Relaxed structures from a DFT study of these cases:
- (cyclopentadienyl)tris(dimethylamido)hafnium adsorbed on a full inhibitor layer of butyl(dimethylamino)dimethylsilane (bound by SiMe2(nBu)(NMe2) + H* → SiC6H15* + C2H7N; 2.5 per nm²) on amorphous HfO2 with 6.7 OH per nm²
- the reaction O-[C6H15Si]* + HfCp(NMe2)3 → O-Hf(C5H5)(NMe2)2* + [C6H15Si]NMe2 (HfCp(NMe2)3 = (cyclopentadienyl)tris(dimethylamido)hafnium) at a full inhibitor layer of butyl(dimethylamino)dimethylsilane (bound by SiMe2(nBu)(NMe2) + H* → SiC6H15* + C2H7N; 2.5 per nm²) on amorphous HfO2 with 6.7 OH per nm²
- the reaction O-H* + HfCp(NMe2)3 → O-Hf(C5H5)(NMe2)2* + HNMe2 (HfCp(NMe2)3 = (cyclopentadienyl)tris(dimethylamido)hafnium) at a full inhibitor layer of butyl(dimethylamino)dimethylsilane (bound by SiMe2(nBu)(NMe2) + H* → SiC6H15* + C2H7N; 2.5 per nm²) on amorphous HfO2 with 6.7 OH per nm²
- (cyclopentadienyl)tris(dimethylamido)hafnium adsorbed on a full inhibitor layer of butyl(dimethylamino)dimethylsilane (bound by SiMe2(nBu)(NMe2) + H* → SiC6H15* + C2H7N; 2.5 per nm²), less one molecule per cell, on amorphous HfO2 with 6.7 OH per nm²
- the reaction O-H* + HfCp(NMe2)3 → O-Hf(C5H5)(NMe2)2* + HNMe2 (HfCp(NMe2)3 = (cyclopentadienyl)tris(dimethylamido)hafnium) at a full inhibitor layer of butyl(dimethylamino)dimethylsilane (bound by SiMe2(nBu)(NMe2) + H* → SiC6H15* + C2H7N; 2.5 per nm²), less one molecule per cell, on amorphous HfO2 with 6.7 OH per nm²
- the reaction O-[C6H15Si]* + HfCp(NMe2)3 → O-Hf(C5H5)(NMe2)2* + [C6H15Si]NMe2 (HfCp(NMe2)3 = (cyclopentadienyl)tris(dimethylamido)hafnium) at a full inhibitor layer of butyl(dimethylamino)dimethylsilane (bound by SiMe2(nBu)(NMe2) + H* → SiC6H15* + C2H7N; 2.5 per nm²), less one molecule per cell, on amorphous HfO2 with 6.7 OH per nm²

They can include metastable forms and reference structures, such as a clean host or a free molecule. Learned potentials proposed many of the starting structures, and made any amorphous part.

A slab (C29H79Hf29N3O63Si3), relaxed in r2SCAN+rVV10 with the first 49 atoms held:
206
Lattice="11.0452 0 0 -0.3012 10.8186 0 0 0 35" pbc="T T F"
H 3.936 6.808 6
O 4.147 7.473 6.655
H 0.503 1.544 7.021
H 2.618 3.776 7.005
O 1.034 0.885 7.479
O 1.971 3.436 7.627
H 6.892 8.544 7.691
O 1.544 9.102 7.87
O 9.528 8.735 8.066
Hf 3.057 7.979 8.209
H 4.377 10.627 8.22
O 2.018 6.307 8.3
O 4.565 9.685 8.311
O 6.901 8.257 8.61
Hf -0.088 9.996 8.559
O 10.165 4.413 8.75
Hf 2.333 1.742 8.914
O 4.261 1.958 8.916
Hf 1.026 4.792 8.981
H 6.879 6.044 8.958
O 9.872 0.572 9.287
O 6.962 5.309 9.578
O 7.571 2.533 9.751
Hf 8.725 8.243 9.782
O 1.72 0.124 9.932
Hf 5.617 9.168 10.042
O 1.548 3.061 10.13
Hf 8.717 4.309 10.109
O 3.958 7.954 10.117
Hf 5.618 2.347 10.356
O 9.403 6.454 10.389
O 10.53 9.066 10.431
O 5.564 0.263 10.567
Hf 8.797 1.012 10.78
O 7.66 9.826 10.836
O 0.983 5.385 10.872
O 5.046 4.194 10.951
O 6.887 7.56 10.973
O 9.74 2.813 11.216
Hf 6.206 5.764 11.69
O 1.466 8.172 11.661
Hf 0.733 10.249 11.7
Hf -0.152 6.857 11.828
Hf 0.517 3.438 11.92
O 7.726 4.499 11.956
O 4.279 2.079 12.061
O 6.846 1.814 12.203
Hf 3.387 7.977 12.179
O 5.192 9.052 12.168
O 9.974 0.176 12.257
O 1.001 1.497 12.351
O 4.179 6.129 12.357
Hf 5.157 0.301 12.639
O 10.286 5.042 12.604
O 2.782 10.194 12.566
Hf 4.044 3.946 12.825
O 9.412 8.106 12.803
Hf 7.379 8.689 12.751
O 2.066 4.044 13.147
O 6.76 6.89 13.472
O 6.706 10.464 13.483
Hf 7.467 3.16 13.587
O 5.802 4.336 13.633
O 0.448 9.909 13.732
O 0.406 6.865 13.916
Hf 10.778 1.07 13.987
O -0.049 3.156 14.21
O 3.009 8.111 14.243
O 8.853 1.758 14.273
O 4.467 0.046 14.547
Hf 10.257 5.148 14.591
O 3.846 2.746 14.723
Hf 10.151 8.617 14.745
O 8.299 4.716 14.846
Hf 2.244 10.105 14.766
O 7.927 8.76 14.86
O 6.518 1.888 15.003
H 5.7 5.013 15.02
Hf 7.881 0.17 15.142
O 1.551 1.221 15.066
Hf 1.886 3.335 15.087
O 3.218 5.186 15.197
Hf 7.491 6.686 15.392
Hf 1.929 6.815 15.357
O 9.607 10.534 15.383
O 9.523 6.844 15.613
O 0.777 5.016 15.843
Hf 4.803 1.486 15.934
O 5.821 5.489 15.915
O 0.993 8.637 15.868
O 6.462 0.019 16.675
O 3.354 0.091 16.769
H 8.314 2.45 16.874
Hf 4.175 4.916 17.004
H 5.96 9.958 17.02
O 2.738 3.323 17.079
O 3.022 6.729 17.153
O 7.127 7.43 17.202
O 5.329 3.085 17.267
H 6.281 3.24 17.297
H 0.309 0.192 17.427
H 7.942 4.808 17.458
H 10.185 3.766 17.838
H 9.288 1.399 17.926
H 0.781 1.816 17.892
C 8.626 2.271 17.911
H 2.245 3.264 17.905
H 2.914 7.215 17.975
H 9.885 8.938 18.014
C 0.873 0.764 18.168
H 8.447 9.943 18.235
Si 2.618 0.109 18.256
H 9.918 6.195 18.26
H 1.497 8.597 18.366
H 7.736 2.018 18.495
C 9.311 3.518 18.455
C 8.366 4.717 18.469
Si 7.912 7.548 18.63
C 8.99 9.077 18.628
H 5.557 0.1 18.9
C 9.019 6.041 18.873
H 3.209 8.738 18.905
C 2.217 9.198 18.926
O 4.158 5.127 18.983
H 0.379 0.634 19.135
H 3.933 2.061 19.122
H 7.512 4.498 19.124
H 1.129 4.738 19.287
C 3.696 1.051 19.478
H 9.695 3.333 19.465
H 9.321 9.337 19.637
C 5.003 0.322 19.819
H 5.998 8.552 19.81
H 1.745 3.172 19.87
H 9.364 5.99 19.914
H 5.935 6.79 19.868
C 6.601 7.651 19.953
H 1.912 9.221 19.973
H 7.806 0.294 20.051
C 1.67 4.239 20.1
H 6.078 2.107 20.331
H 4.475 10.171 20.28
H 3.105 1.188 20.395
Si 3.333 5.059 20.401
H 2.112 7.213 20.639
C 5.921 1.104 20.749
H 6.267 4.595 20.945
C 7.264 0.432 20.989
H 1.037 4.316 20.99
H 3.818 7.436 21.048
H 6.997 7.675 20.972
H -0.006 9.583 20.997
C 2.973 6.746 21.115
H 10.177 0.708 21.244
H 0.661 1.608 21.341
H 6.844 10.266 21.448
H 4.338 3.064 21.458
H 10.164 2.436 21.59
H 7.892 1.029 21.654
H 5.41 1.254 21.707
C 4.305 4.127 21.702
C 10.703 1.496 21.787
C 5.723 4.668 21.895
H 9.082 7.97 21.857
C -0.012 9.033 21.925
H 8.488 4.39 22.126
H 5.683 5.74 22.127
H 2.72 6.632 22.173
C 10.006 8.178 22.377
H 3.744 4.204 22.644
H 6.577 2.895 22.767
H 1.931 9.616 22.848
C 1.009 9.054 22.907
C 6.537 3.968 22.977
C 7.953 4.522 23.071
N 10.766 1.216 23.205
H 7.936 5.595 23.285
H 6.354 9.066 23.347
H 1.362 2.514 23.562
C 10.389 7.667 23.641
H 10.816 3.266 23.707
H 6.845 0.601 23.8
H 7.656 7.96 23.816
C 0.326 2.336 23.898
H 8.534 4.031 23.855
H 6.027 4.073 23.941
C 0.615 8.2 23.962
Hf 10.091 10.173 23.999
C 7.143 8.879 24.094
N 8.062 9.99 24.184
H 9.816 6.989 24.256
C 7.64 0.385 24.53
H 8.31 1.248 24.556
H 1.176 8.001 24.863
H 0.34 2.165 24.974
H 6.632 8.702 25.053
H 1.592 10.744 25.336
H 7.159 0.296 25.516
N 10.632 10.488 25.932
C 0.988 10.671 26.247
H 1.456 0.778 26.817
H 1.389 9.84 26.849
H 8.782 10.242 26.877
C 9.83 10.394 27.132
H 10.21 0.489 27.74
H 10.151 9.556 27.769

A slab (C29H79Hf29N3O63Si3), relaxed in r2SCAN+rVV10 with the first 49 atoms held:
206
Lattice="11.0452 0 0 -0.3012 10.8186 0 0 0 35" pbc="T T F"
H 3.936 6.808 6
O 4.147 7.473 6.655
H 0.503 1.544 7.021
H 2.618 3.776 7.005
O 1.034 0.885 7.479
O 1.971 3.436 7.627
H 6.892 8.544 7.691
O 1.544 9.102 7.869
O 9.528 8.735 8.066
Hf 3.057 7.979 8.209
H 4.377 10.627 8.22
O 2.018 6.307 8.3
O 4.565 9.685 8.311
O 6.901 8.257 8.61
Hf -0.088 9.996 8.559
O 10.165 4.413 8.75
Hf 2.333 1.742 8.914
O 4.261 1.958 8.916
Hf 1.026 4.792 8.981
H 6.879 6.044 8.958
O 9.872 0.572 9.287
O 6.962 5.309 9.578
O 7.571 2.533 9.751
Hf 8.725 8.243 9.782
O 1.72 0.124 9.932
Hf 5.617 9.168 10.042
O 1.548 3.061 10.13
Hf 8.717 4.309 10.109
O 3.958 7.954 10.117
Hf 5.618 2.347 10.356
O 9.403 6.454 10.389
O 10.53 9.066 10.431
O 5.564 0.263 10.567
Hf 8.797 1.012 10.78
O 7.66 9.826 10.836
O 0.983 5.385 10.872
O 5.046 4.194 10.951
O 6.887 7.56 10.973
O 9.74 2.813 11.216
Hf 6.206 5.764 11.69
O 1.466 8.172 11.661
Hf 0.733 10.249 11.7
Hf -0.152 6.857 11.828
Hf 0.517 3.438 11.92
O 7.726 4.499 11.956
O 4.279 2.079 12.061
O 6.846 1.814 12.203
Hf 3.387 7.977 12.179
O 5.192 9.052 12.168
O 9.971 0.177 12.26
O 0.998 1.496 12.352
O 4.179 6.129 12.355
Hf 5.158 0.302 12.64
O 10.287 5.042 12.605
O 2.782 10.194 12.565
Hf 4.044 3.945 12.826
O 9.411 8.105 12.801
Hf 7.378 8.693 12.75
O 2.066 4.042 13.145
O 6.762 6.892 13.469
O 6.703 10.465 13.491
Hf 7.467 3.158 13.589
O 5.803 4.335 13.633
O 0.448 9.91 13.732
O 0.406 6.865 13.913
Hf 10.775 1.068 13.99
O -0.051 3.155 14.21
O 3.006 8.113 14.24
O 8.85 1.755 14.284
O 4.466 0.051 14.547
Hf 10.258 5.147 14.592
O 3.845 2.747 14.724
Hf 10.15 8.617 14.742
O 8.3 4.715 14.845
Hf 2.246 10.104 14.766
O 7.927 8.76 14.859
O 6.512 1.886 15.004
H 5.708 5.016 15.007
O 1.555 1.219 15.066
Hf 1.885 3.333 15.084
Hf 7.875 0.169 15.155
O 3.215 5.19 15.187
Hf 7.492 6.69 15.387
Hf 1.927 6.82 15.354
O 9.604 10.532 15.386
O 9.525 6.845 15.611
O 0.778 5.018 15.845
Hf 4.8 1.483 15.941
O 5.825 5.497 15.902
O 0.987 8.634 15.867
O 6.455 0.044 16.7
O 3.362 0.049 16.769
H 8.301 2.393 16.953
Hf 4.175 4.927 16.983
O 2.739 3.329 17.073
O 3.064 6.767 17.126
H 5.952 9.997 17.076
O 5.339 3.107 17.246
O 7.123 7.438 17.193
H 6.29 3.263 17.253
H 0.316 0.167 17.392
H 7.953 4.776 17.455
H 0.802 1.8 17.801
H 2.239 3.287 17.896
H 10.18 3.734 17.885
H 9.653 9.091 17.863
H 9.3 1.375 18.01
C 8.627 2.237 17.99
H 2.978 7.25 17.952
C 0.877 0.759 18.12
Si 2.616 0.1 18.253
H 9.901 6.189 18.251
H 1.561 8.591 18.284
C 9.303 3.503 18.504
C 8.358 4.701 18.475
H 7.743 1.982 18.583
Si 7.883 7.531 18.634
H 8.322 9.986 18.609
C 8.934 9.079 18.689
H 3.964 2.06 18.867
C 9.005 6.032 18.866
O 4.127 5.138 18.962
C 2.167 9.2 18.96
H 0.373 0.676 19.086
H 7.492 4.496 19.121
H 3.149 8.744 19.123
H 1.104 4.8 19.35
C 3.658 1.158 19.408
H 9.681 3.346 19.521
H 5.045 10.574 19.451
H 9.514 9.147 19.613
H 1.65 3.181 19.842
H 5.872 6.717 19.771
H 5.931 8.474 19.803
H 9.353 5.985 19.907
C 6.536 7.57 19.924
H 1.661 9.222 19.928
C 4.894 0.531 20.083
C 1.648 4.24 20.119
H 5.673 1.296 20.198
H 2.987 1.526 20.193
Si 3.348 4.99 20.396
H 2.222 7.182 20.754
H 9.878 0.277 20.89
H 1.052 4.3 21.035
H 6.9 7.539 20.953
H 4.599 2.992 21.141
H 6.294 4.838 21.076
C 3.053 6.648 21.217
H 3.932 7.297 21.192
H 1.482 0.072 21.323
H 3.611 9.911 21.359
H 9.338 7.88 21.528
C 4.281 10.774 21.462
C 10.452 0.844 21.608
C 4.384 3.969 21.582
H 6.101 9.619 21.728
C 0.805 0.744 21.829
H 4.022 0.71 22.027
C 5.694 4.655 21.975
H 8.499 9.321 22.136
H 2.789 6.487 22.267
C 5.518 10.374 22.255
H 6.469 0.419 22.426
H 5.486 5.646 22.397
C 9.034 8.416 22.441
C 9.943 1.823 22.49
H 6.778 2.891 22.541
H 3.782 3.775 22.481
H 8.436 4.801 22.459
H 8.909 2.119 22.579
C 1.155 1.664 22.843
H 0.195 6.983 22.753
C 6.54 3.872 22.971
H 8.307 7.773 22.962
H 2.144 1.818 23.247
H 5.249 9.964 23.231
C -0.023 2.328 23.254
C 7.816 4.615 23.342
N 10.166 8.727 23.286
C -0.166 7.52 23.645
H 2.325 10.007 23.639
H 7.579 5.584 23.787
H 5.949 3.67 23.872
Hf 10.472 10.644 23.909
H -0.084 3.088 24.019
H 8.421 4.061 24.062
H 10.23 6.821 24.196
H 0.692 7.754 24.276
C 2.303 10.103 24.729
H 3.298 0.095 25.008
N 9.146 0.136 25.105
H 7.544 1.524 25.094
H 2.715 9.169 25.142
H 9.162 2.236 25.241
H 7.013 9.894 25.217
N 0.959 10.343 25.21
H 8.475 8.887 25.281
C 8.548 1.384 25.529
C 8.047 9.841 25.593
H 8.431 1.415 26.622
H 7.991 9.847 26.691
C 0.922 10.417 26.655
H 1.862 0.41 27.038
H -0.097 10.594 27
H 1.282 9.483 27.111

A slab (C29H79Hf29N3O63Si3), relaxed in r2SCAN+rVV10 with the first 49 atoms held:
206
Lattice="11.0452 0 0 -0.3012 10.8186 0 0 0 35" pbc="T T F"
H 3.936 6.808 6
O 4.147 7.473 6.655
H 0.503 1.544 7.021
H 2.618 3.776 7.005
O 1.034 0.885 7.479
O 1.971 3.436 7.627
H 6.892 8.544 7.691
O 1.544 9.102 7.87
O 9.528 8.735 8.066
Hf 3.057 7.979 8.209
H 4.377 10.627 8.22
O 2.018 6.307 8.3
O 4.565 9.685 8.311
O 6.901 8.257 8.61
Hf -0.088 9.996 8.559
O 10.165 4.413 8.75
Hf 2.333 1.742 8.914
O 4.261 1.958 8.916
Hf 1.026 4.792 8.981
H 6.879 6.044 8.958
O 9.872 0.572 9.287
O 6.962 5.309 9.578
O 7.571 2.533 9.751
Hf 8.725 8.243 9.782
O 1.72 0.124 9.932
Hf 5.617 9.168 10.042
O 1.548 3.061 10.13
Hf 8.717 4.309 10.109
O 3.958 7.954 10.117
Hf 5.618 2.347 10.356
O 9.403 6.454 10.389
O 10.53 9.066 10.431
O 5.564 0.263 10.567
Hf 8.797 1.012 10.78
O 7.66 9.826 10.836
O 0.983 5.385 10.872
O 5.046 4.194 10.951
O 6.887 7.56 10.973
O 9.74 2.813 11.216
Hf 6.206 5.764 11.69
O 1.466 8.172 11.661
Hf 0.733 10.249 11.7
Hf -0.152 6.857 11.828
Hf 0.517 3.438 11.92
O 7.726 4.499 11.956
O 4.279 2.079 12.061
O 6.846 1.814 12.203
Hf 3.387 7.977 12.179
O 5.192 9.052 12.168
O 9.975 0.178 12.256
O 1.001 1.499 12.352
O 4.18 6.13 12.36
Hf 5.157 0.302 12.64
O 10.284 5.042 12.603
O 2.782 10.194 12.565
Hf 4.042 3.943 12.823
O 9.411 8.107 12.802
Hf 7.378 8.688 12.751
O 2.064 4.051 13.151
O 6.761 6.888 13.471
O 6.707 10.464 13.485
Hf 7.462 3.161 13.589
O 5.798 4.336 13.636
O 0.447 9.911 13.731
O 0.408 6.863 13.913
Hf 10.775 1.071 13.988
O -0.05 3.156 14.211
O 3.009 8.11 14.242
O 8.85 1.759 14.278
O 4.466 0.052 14.546
Hf 10.258 5.147 14.59
O 3.84 2.743 14.709
Hf 10.149 8.618 14.742
O 8.298 4.717 14.848
Hf 2.244 10.105 14.765
O 7.923 8.756 14.863
O 6.511 1.889 15.005
H 5.69 5.025 15.029
Hf 7.876 0.17 15.146
O 1.548 1.221 15.068
Hf 1.885 3.333 15.089
O 3.217 5.183 15.217
Hf 7.493 6.687 15.394
Hf 1.929 6.817 15.357
O 9.602 10.533 15.379
O 9.526 6.844 15.608
O 0.776 5.016 15.845
Hf 4.793 1.492 15.935
O 5.815 5.504 15.92
O 0.989 8.633 15.864
O 6.45 0.022 16.675
O 3.348 0.075 16.757
H 8.288 2.387 16.894
Hf 4.171 4.929 17.017
H 5.943 9.963 17.021
O 2.76 3.311 17.076
O 3.037 6.757 17.149
H 6.292 3.268 17.249
O 7.152 7.415 17.218
O 5.341 3.107 17.254
H 0.304 0.255 17.446
H 7.977 4.771 17.433
H 10.198 3.69 17.804
H 9.854 8.942 17.777
H 9.275 1.341 17.943
H 0.796 1.875 17.899
C 8.62 2.218 17.928
H 2.293 3.185 17.908
H 2.923 7.264 17.958
Si 2.613 0.118 18.246
C 0.886 0.824 18.177
H 9.979 6.132 18.2
H 1.449 8.63 18.29
C 9.328 3.467 18.438
C 8.405 4.682 18.442
H 8.538 9.946 18.4
H 7.735 1.984 18.53
Si 7.997 7.523 18.612
C 9.108 9.026 18.574
C 9.087 5.997 18.827
H 5.63 0.131 18.917
C 2.118 9.216 18.924
O 4.129 5.127 19.003
H 3.093 8.73 19.023
H 3.99 2.045 19.08
H 7.552 4.488 19.107
H 0.412 0.697 19.156
H 1.11 4.75 19.311
C 3.731 1.043 19.444
H 9.726 3.295 19.445
H 9.664 9.155 19.506
C 5.022 0.299 19.814
H 1.704 3.19 19.93
H 9.445 5.941 19.865
H 6.132 8.532 19.872
H 1.686 9.279 19.925
H 6.084 6.77 19.952
C 6.748 7.637 19.995
C 1.64 4.264 20.138
H 4.478 10.126 20.214
H 7.825 0.299 20.267
H 3.136 1.196 20.354
Si 3.316 5.068 20.425
H 6.051 2.063 20.47
H 2.173 7.275 20.641
C 5.869 1.046 20.837
H 6.226 4.375 20.845
H 1.003 4.368 21.023
H 7.206 7.674 20.988
C 2.994 6.767 21.147
H 3.871 7.418 21.108
C 7.194 0.371 21.158
H 4.226 3.046 21.517
H 6.735 10.174 21.53
H 10.249 1.909 21.638
H 9.347 10.114 21.632
C 4.283 4.118 21.723
H 5.283 1.156 21.758
H 8.415 3.776 21.778
C 5.749 4.547 21.818
H 7.751 0.921 21.922
C 10.932 1.103 21.866
C 10.312 10.538 21.862
H 5.816 5.628 21.99
C 1.245 1.235 22.242
H 2.711 6.652 22.199
C 0.427 9.823 22.242
H 0.509 8.75 22.349
H 1.789 2.16 22.356
C 1.463 10.762 22.475
H 3.782 4.272 22.689
H 6.375 2.753 22.826
C 8.054 4.093 22.764
H 2.475 10.536 22.776
C 6.559 3.828 22.893
H 8.28 5.159 22.864
H 0.218 3.492 23.417
H 8.63 3.554 23.519
H 7.359 9.478 23.726
H 6.206 4.136 23.884
H 8.941 8.787 24.142
Hf 10.97 0.308 24.241
H 2.159 9.056 24.348
H 7.173 1.014 24.406
C 0.363 3.489 24.498
C 8.162 9.48 24.48
H 1.371 3.881 24.713
N 8.705 10.807 24.691
H 10.689 4.204 24.927
C 7.987 0.907 25.142
N 0.17 2.167 25.05
H 8.417 1.895 25.318
C 1.664 8.875 25.3
H 1.415 7.802 25.353
H 7.74 9.066 25.409
N 0.478 9.693 25.449
H 7.525 0.561 26.08
H 2.394 9.071 26.1
C 0.236 2.216 26.501
C -0.167 9.361 26.711
H 10.654 8.284 26.768
H 9.937 9.903 26.825
H 0.097 1.223 26.937
H 1.208 2.596 26.852
H 10.5 2.872 26.915
H 0.476 9.602 27.572

A slab (C18H56Hf28O63Si3), relaxed in r2SCAN+rVV10 with the first 49 atoms held:
168
Lattice="11.0452 0 0 -0.3012 10.8186 0 0 0 32.5" pbc="T T F"
H 3.936 6.808 6
O 4.147 7.473 6.655
H 0.503 1.544 7.021
H 2.618 3.776 7.005
O 1.034 0.885 7.479
O 1.971 3.436 7.627
H 6.892 8.544 7.691
O 1.544 9.102 7.869
O 9.528 8.735 8.066
Hf 3.057 7.979 8.209
H 4.377 10.627 8.22
O 2.018 6.307 8.3
O 4.565 9.685 8.312
O 6.901 8.257 8.61
Hf -0.088 9.996 8.559
O 10.165 4.413 8.75
Hf 2.333 1.742 8.914
O 4.261 1.958 8.916
Hf 1.026 4.792 8.981
H 6.879 6.044 8.958
O 9.872 0.572 9.287
O 6.962 5.309 9.578
O 7.571 2.533 9.751
Hf 8.725 8.243 9.782
O 1.72 0.124 9.932
Hf 5.617 9.168 10.042
O 1.548 3.061 10.13
Hf 8.717 4.309 10.109
O 3.958 7.954 10.117
Hf 5.618 2.347 10.356
O 9.403 6.454 10.389
O 10.53 9.066 10.431
O 5.564 0.263 10.567
Hf 8.797 1.012 10.78
O 7.66 9.826 10.836
O 0.983 5.385 10.872
O 5.046 4.194 10.951
O 6.887 7.56 10.973
O 9.74 2.813 11.216
Hf 6.206 5.764 11.69
O 1.466 8.172 11.661
Hf 0.733 10.249 11.7
Hf -0.152 6.857 11.828
Hf 0.517 3.438 11.92
O 7.726 4.499 11.956
O 4.279 2.079 12.061
O 6.846 1.814 12.203
Hf 3.387 7.977 12.179
O 5.192 9.052 12.168
O 9.975 0.177 12.258
O 1.001 1.498 12.353
O 4.179 6.129 12.358
Hf 5.154 0.301 12.641
O 10.286 5.042 12.604
O 2.782 10.195 12.566
Hf 4.043 3.944 12.823
O 9.412 8.106 12.802
Hf 7.378 8.69 12.75
O 2.066 4.048 13.149
O 6.759 6.891 13.47
O 6.703 10.464 13.485
Hf 7.465 3.16 13.587
O 5.801 4.337 13.632
O 0.449 9.91 13.732
O 0.409 6.865 13.915
Hf 10.776 1.07 13.989
O -0.048 3.156 14.213
O 3.007 8.111 14.242
O 8.851 1.758 14.275
O 4.463 0.048 14.551
Hf 10.26 5.148 14.591
O 3.845 2.744 14.711
Hf 10.149 8.617 14.743
O 8.301 4.716 14.844
Hf 2.243 10.105 14.769
O 7.926 8.759 14.86
O 6.511 1.888 15.002
H 5.702 5.012 15.019
Hf 7.877 0.17 15.145
O 1.552 1.221 15.069
Hf 1.887 3.335 15.088
O 3.216 5.181 15.211
Hf 7.492 6.684 15.389
Hf 1.931 6.819 15.36
O 9.605 10.534 15.382
O 9.525 6.845 15.609
O 0.779 5.02 15.847
Hf 4.795 1.492 15.936
O 5.824 5.491 15.912
O 0.99 8.635 15.868
O 6.453 0.019 16.674
O 3.347 0.079 16.778
H 8.251 2.403 16.877
Hf 4.18 4.925 17.007
H 5.947 9.959 17.019
O 2.761 3.313 17.072
O 3.065 6.767 17.137
O 7.141 7.419 17.206
O 5.336 3.092 17.266
H 6.288 3.241 17.302
H 7.938 4.77 17.438
H 0.288 0.24 17.475
H 10.174 3.709 17.765
H 9.28 1.355 17.878
H 0.796 1.868 17.871
C 8.613 2.222 17.898
H 2.312 3.18 17.913
H 2.968 7.271 17.95
H 9.905 8.899 17.889
C 0.879 0.826 18.184
H 9.946 6.136 18.2
Si 2.603 0.112 18.261
H 1.444 8.617 18.288
H 8.533 9.927 18.321
C 9.317 3.471 18.41
C 8.382 4.676 18.439
H 7.752 1.962 18.519
Si 7.966 7.519 18.612
C 9.082 9.021 18.599
C 9.056 5.994 18.827
H 5.567 0.058 18.91
C 2.096 9.209 18.934
O 4.135 5.123 18.988
H 3.965 2.028 19.127
H 7.54 4.468 19.114
H 3.068 8.725 19.058
H 0.402 0.738 19.166
H 1.118 4.662 19.33
H 9.73 3.293 19.41
C 3.71 1.022 19.482
H 9.53 9.201 19.582
C 5.007 0.276 19.826
H 6.097 8.542 19.848
H 1.776 3.122 19.929
H 9.416 5.939 19.863
H 6.024 6.781 19.916
H 1.644 9.261 19.928
C 6.699 7.638 19.974
H 7.783 0.129 20.147
C 1.679 4.191 20.145
H 6.114 2.04 20.337
H 4.467 10.126 20.279
H 3.125 1.17 20.401
Si 3.333 5.042 20.415
H 2.127 7.21 20.615
C 5.919 1.051 20.77
H 6.279 4.47 20.866
H 1.057 4.267 21.042
H 7.142 7.664 20.972
C 7.235 0.347 21.067
C 2.97 6.736 21.119
H 3.826 7.412 21.058
H 4.322 3.051 21.485
H 6.766 10.215 21.579
H 7.879 0.96 21.701
H 5.384 1.232 21.707
C 4.331 4.121 21.704
C 5.772 4.615 21.828
H 8.51 4.095 21.924
H 5.785 5.697 22.003
H 2.703 6.635 22.175
H 3.811 4.237 22.665
H 6.524 2.853 22.809
C 6.593 3.939 22.921
C 8.055 4.366 22.882
H 8.151 5.449 22.994
H 8.64 3.895 23.675
H 6.158 4.174 23.898
